Relaxed surfaces of Nb2Se4O13 (Pc)

Miller indices refer to the conventional cell with roughly a = 11.4 Å, b = 6.7 Å, c = 7.6 Å, beta = 109.3°. A slab's termination, or an adsorbate's site, needn't be the most stable one. Unless it was free, the lattice is the bulk crystal's, which may come from another functional.

A (100) slab (4 Nb, 26 O and 8 Se atoms), relaxed in r2SCAN with the first 14 atoms held:
38
Lattice="6.7239 0 0 0 7.59 0 0 0 25.6198" pbc="T T F"
O 1.93 3.195 12.393
O 4.794 6.99 12.393
Nb 6.695 0.108 12.479
O 6.199 1.827 12.517
Nb 0.029 3.903 12.479
O 0.525 5.622 12.517
O 1.93 0.517 12.599
Se 2.987 1.878 12.616
O 4.793 4.312 12.599
Se 3.737 5.673 12.616
O 3.216 2.005 14.3
O 3.508 5.8 14.3
O 0.097 3.631 14.461
O 6.627 7.426 14.461
O 3.438 2.043 7.12
O 5.927 4.387 8.099
O 1.005 0.474 8.158
Se 3.583 1.521 8.624
Se 3.399 4.692 8.772
O 5.39 1.44 8.872
Se 0.37 3.595 8.887
Se 6.411 7.466 8.858
O 1.619 4.954 8.955
O 3.4 3.058 9.618
O 3.909 5.676 9.952
O 6.606 3.741 10.544
O 0.081 7.518 10.543
Se 6.332 0.001 16.124
Se 0.357 3.773 16.127
Nb 3.344 5.728 16.141
O 5.274 1.326 16.175
O 1.412 5.152 16.191
O 5.289 6.233 16.392
O 1.382 2.465 16.453
O 3.769 3.927 16.583
O 2.882 7.479 16.566
Nb 3.367 1.939 16.651
O 3.472 1.862 18.34

A (010) slab (8 Nb, 52 O and 16 Se atoms), relaxed in r2SCAN with the first 32 atoms held:
76
Lattice="7.59 0 0 -3.7211 10.8398 0 0 0 29.3619" pbc="T T F"
Se -0.059 3.649 11.7
O 1.754 0.044 11.844
Se 3.443 7.312 11.796
O 0.343 6.38 11.988
O 1.286 3.613 12.769
O 6.21 3.904 12.754
O 4.831 7.351 12.973
O 4.238 0.126 13.249
O 3.195 10.761 13.249
O 1.932 8.32 14.114
O 3.757 3.858 14.151
Se 5.599 0.143 14.306
O 5.726 1.828 14.535
O 1.881 5.758 14.498
Nb 5.483 3.796 14.635
Se 0.862 7.175 14.563
Nb 1.688 3.796 14.727
O 1.931 1.828 14.827
Se 4.657 7.175 14.799
O -1.914 5.758 14.864
Se 1.804 0.143 15.056
O -0.038 3.858 15.211
O -1.863 8.32 15.248
O 0.443 0.126 16.112
O -0.6 10.761 16.113
O 1.036 7.351 16.389
O 5.081 3.613 16.593
O 2.415 3.904 16.608
O 4.138 6.38 17.374
O 5.549 0.044 17.518
Se -0.353 7.312 17.566
Se 3.736 3.649 17.662
O 1.717 8.026 7.118
O 2.038 5.425 7.585
Se 0.891 6.816 7.748
O 1.903 1.851 7.815
Se 1.761 0.201 8.312
Nb 1.795 3.73 8.482
O 0.107 3.844 8.759
O 4.032 3.355 8.893
O -0.646 10.803 9.335
O 0.438 0.251 9.369
O 1.101 7.085 9.556
O 2.175 3.997 10.376
Se 3.895 3.562 10.54
O 4.131 6.374 10.669
O 5.55 0.027 10.807
Se -0.301 7.249 10.772
O 3.625 1.982 11.156
O 3.761 8.922 11.169
Nb 3.838 0.019 11.276
O -0.01 8.868 11.275
Nb 0.029 0.008 11.354
O -0.268 1.986 11.414
O 3.527 1.986 17.948
Nb 3.824 0.008 18.008
Nb 0.043 0.019 18.086
O 3.785 8.868 18.087
O -0.17 1.982 18.206
O -0.034 8.922 18.193
O 1.755 0.027 18.555
Se 3.494 7.249 18.589
O 0.336 6.374 18.693
Se 0.1 3.562 18.822
O 5.97 3.997 18.986
O 4.896 7.085 19.806
O 4.233 0.251 19.993
O 3.149 10.803 20.026
O 0.237 3.355 20.469
O 3.902 3.844 20.603
Nb 5.59 3.73 20.879
Se 5.556 0.201 21.05
O 5.698 1.851 21.547
Se 4.686 6.816 21.614
O -1.757 5.425 21.777
O -2.078 8.026 22.244

A (100) slab (4 Nb, 26 O and 8 Se atoms), relaxed in r2SCAN with the first 14 atoms held:
38
Lattice="6.7239 0 0 0 7.59 0 0 0 25.0388" pbc="T T F"
O 3.216 2.005 11.157
O 3.508 5.8 11.157
O 0.097 3.631 11.317
O 6.627 7.426 11.317
O 5.274 1.359 12.941
O 1.45 5.154 12.941
Se 6.343 0.015 12.977
Se 0.381 3.81 12.977
Nb 3.316 1.762 13.125
Nb 3.408 5.557 13.125
O 2.832 0.036 13.186
O 1.435 2.489 13.233
O 3.892 3.831 13.186
O 5.289 6.284 13.233
O 6.601 3.746 7.34
O 0.122 7.541 7.34
Nb 6.7 3.694 9.068
Nb 0.024 7.489 9.068
O 6.212 1.799 9.246
O 1.966 3.139 9.18
O 0.511 5.594 9.246
O 4.758 6.934 9.18
O 1.971 0.477 9.446
Se 2.985 1.827 9.448
O 4.753 4.272 9.446
Se 3.738 5.622 9.448
O 3.561 1.975 15.21
O 3.163 5.77 15.21
O 5.812 0.25 15.985
O 0.911 4.045 15.985
Se 3.665 0.964 16.549
Se 3.058 4.759 16.549
Se 6.448 3.583 17.055
Se 0.276 7.378 17.055
O 1.349 1.053 17.159
O 5.375 4.848 17.159
O 4.132 1.947 17.739
O 2.592 5.742 17.739

A (100) slab (4 Nb, 26 O and 8 Se atoms), relaxed in r2SCAN with the first 14 atoms held:
38
Lattice="6.7239 0 0 0 7.59 0 0 0 25.0388" pbc="T T F"
O 3.216 2.005 11.157
O 3.508 5.8 11.157
O 0.097 3.631 11.317
O 6.627 7.426 11.317
O 5.274 1.359 12.941
O 1.45 5.154 12.941
Se 6.343 0.015 12.977
Se 0.381 3.81 12.977
Nb 3.316 1.762 13.125
Nb 3.408 5.557 13.125
O 2.832 0.036 13.186
O 1.435 2.489 13.233
O 3.892 3.831 13.186
O 5.289 6.284 13.233
O 6.6 3.745 7.343
O 0.123 7.54 7.343
Nb 6.699 3.69 9.071
Nb 0.025 7.485 9.071
O 6.212 1.797 9.246
O 1.966 3.14 9.181
O 0.512 5.592 9.246
O 4.758 6.935 9.181
O 1.97 0.476 9.449
O 4.754 4.271 9.449
Se 2.985 1.826 9.451
Se 3.739 5.621 9.451
O 3.582 1.978 15.199
O 3.142 5.773 15.199
O 5.669 0.339 15.981
O 1.055 4.134 15.981
Se 3.815 1.018 16.562
Se 2.909 4.813 16.562
Se 6.492 3.655 17.002
Se 0.232 7.451 17.002
O 1.16 1.202 17.195
O 5.564 4.998 17.195
O 4.288 2.069 17.693
O 2.435 5.864 17.693

A (011) slab (12 Nb, 78 O and 24 Se atoms), relaxed in r2SCAN with the first 47 atoms held:
114
Lattice="10.14 0 0 -2.7854 11.1171 0 0 0 29.4087" pbc="T T F"
Se 4.272 0.837 11.641
O 5.987 0.781 11.723
O 2.939 8.197 11.908
O 7.363 5.5 12.204
O 4.764 3.488 12.297
O 8.754 0.886 12.366
O 5.73 8.145 12.507
Se 7.449 8.136 12.62
Se 3.483 4.309 12.891
O 0.329 8.062 12.871
O -2.443 9.798 12.909
O 4.108 5.92 12.978
Nb 0.227 0.653 13.116
Se -0.283 4.096 13.212
O 0.523 2.575 13.508
Nb 4.125 7.763 13.647
O 0.815 5.13 13.83
O 2.157 0.504 14.047
O 3.876 9.724 13.96
O 7.735 7.55 14.194
Se 0.648 7.702 14.526
O 4.92 0.42 14.623
Se 6.956 3.909 14.649
O 2.335 7.467 14.557
Se 6.607 0.152 14.652
O 3.742 3.948 14.656
O 8.776 3.939 14.696
O 9.663 0.338 14.983
O 5.083 7.464 15.129
O 0.591 9.288 15.15
Nb 3.128 0.109 15.502
O 6.761 5.314 15.638
O 6.717 2.708 15.728
Se 2.401 3.498 15.838
Nb 7.004 7.214 16.058
O 3.12 1.955 16.23
O 6.846 9.197 16.272
O 4.12 10.858 16.293
Se 7.168 10.837 16.549
O -1.257 10.781 16.63
O -1.52 7.08 16.816
O 2.904 4.383 17.111
O 0.305 2.371 17.205
O 1.51 10.886 17.274
O 1.271 7.027 17.414
Se 2.991 7.019 17.527
O 6.011 6.945 17.779
O 4.478 1.837 6.802
O -0.664 4.809 7.479
O -0.018 9.335 7.699
Se 1.689 9.269 7.822
Se 8.067 5.438 7.93
O -1.739 7.187 7.885
O 4.667 9.198 7.948
Se 4.148 5.113 8.341
Nb 4.976 1.676 8.43
O 2.044 10.777 8.48
O 5.314 6.208 8.628
O 4.917 3.644 8.82
Nb -1.602 8.842 8.878
O 6.808 1.583 8.97
O -1.916 10.819 8.957
O 1.895 8.306 9.215
Se 4.991 8.821 9.48
O 6.741 8.618 9.561
Se 0.936 1.234 9.724
O 8.196 5.255 9.732
O 9.423 1.601 9.772
Se 1.299 5.145 9.755
O 3.161 5.311 9.832
O 3.844 1.519 10.133
O 5.06 10.459 10.248
O -0.693 8.475 10.322
Nb 7.678 1.18 10.617
O 1.097 3.789 10.627
Se 6.849 4.68 10.899
O 1.039 6.357 10.923
O 7.521 3.1 11.173
Nb 1.326 8.33 11.203
O 1.196 10.291 11.244
O 1.23 0.8 11.346
O -0.409 4.833 17.839
Se 9.21 3.187 17.906
O 3.201 8.728 17.878
Nb 3.108 10.656 18.05
Se 5.461 3.02 18.256
O 6.222 1.453 18.456
Nb -0.362 6.711 18.505
O 6.643 4.022 18.767
O -0.399 8.583 18.848
O 5.16 10.53 18.827
O 3.256 6.336 19.009
O 8.006 6.492 19.441
Se 6.319 6.614 19.455
O -0.458 2.958 19.644
O -2.24 10.17 19.699
O 4.531 2.91 19.794
Se -0.463 10.089 19.808
Se 2.698 3.021 19.922
O 2.545 10.422 19.985
O 0.548 6.232 20.068
O 6.112 8.15 20.159
Nb 6.077 10.182 20.288
O 2.419 1.744 20.851
O 2.984 8.032 20.933
Se 8.533 2.5 21.014
O 9.087 0.8 21.069
O 2.79 4.381 21.063
Nb 2.143 6.21 21.092
O -0.134 9.546 21.285
Se 2.891 9.638 21.466
O 4.564 9.936 21.613
O 9.27 3.197 22.238
O 1.656 6.37 22.709

A (110) slab (8 Nb, 52 O and 16 Se atoms), relaxed in r2SCAN with the first 28 atoms held:
76
Lattice="7.59 0 0 -3.7211 12.7559 0 0 0 26.5739" pbc="T T F"
O 5.676 3.024 11.19
O -1.968 8.972 11.326
O 5.081 0.29 11.529
O 2.415 0.529 11.695
Se 0.862 4.388 11.681
O -0.164 10.953 11.822
Se 4.657 4.263 11.882
O 1.932 5.597 11.903
O 3.631 10.85 11.987
O 3.195 8.127 12.455
Se 0.015 12.513 12.456
O 0.517 8.301 12.563
O 5.727 4.999 12.867
Se 3.81 12.111 13.104
O 1.036 3.574 13.326
Se 1.878 7.759 13.47
O 4.138 2.23 13.651
O -2.436 11.517 13.993
Se -1.917 7.363 14.108
O 2.489 11.773 14.133
Se -0.353 2.92 14.306
O 2.005 9.07 14.553
O 0.343 1.524 14.788
O -1.79 8.916 14.801
O -0.6 6.617 14.889
O 4.312 6.792 14.996
Se 3.443 2.418 15.116
O 0.036 10.997 15.297
O 1.511 6.917 7.779
Se -0.036 3.563 7.858
O 4.716 5.939 7.95
O 1.293 2.62 8.332
Se 0.017 6.724 8.344
O 6.221 2.76 8.423
Se -1.94 10.943 8.396
O 1.979 12.731 8.715
O -1.756 12.509 8.933
O 0.135 4.925 9.027
O -0.639 10.119 9.144
Se 3.736 5.913 9.224
O 4.316 10.377 9.301
O 3.72 1.746 9.591
O 3.72 7.642 9.718
Nb 5.742 1.26 9.847
O -0.01 7.455 9.911
Nb 1.935 1.533 9.961
O 0.033 1.213 10.379
O 4.898 5.493 10.517
O 1.826 9.525 10.465
Nb 3.904 9.155 10.807
Nb 0.101 9.256 10.797
O 1.924 3.248 10.95
O 3.568 4.017 15.483
Nb 1.771 10.658 15.624
O -0.032 3.848 15.693
Nb -2.041 10.579 15.678
O 3.842 10.407 16.138
O 5.056 1.861 16.216
O 1.712 5.952 16.32
Nb -0.214 5.666 16.569
O -2.084 12.584 16.638
Nb 3.621 5.9 16.682
Se 0.553 1.058 16.816
O 2.042 12.187 16.919
O 5.604 5.354 16.951
O 1.341 9.461 17.219
O -1.276 9.888 17.427
O 1.685 2.157 17.54
Se 4.999 0.833 17.625
O -0.335 7.421 17.582
O 3.694 7.128 17.867
Se -0.005 8.984 18.126
O 3.05 4.379 18.248
O 0.359 4.585 18.319
O 6.259 1.395 18.528
Se 1.668 3.685 18.785
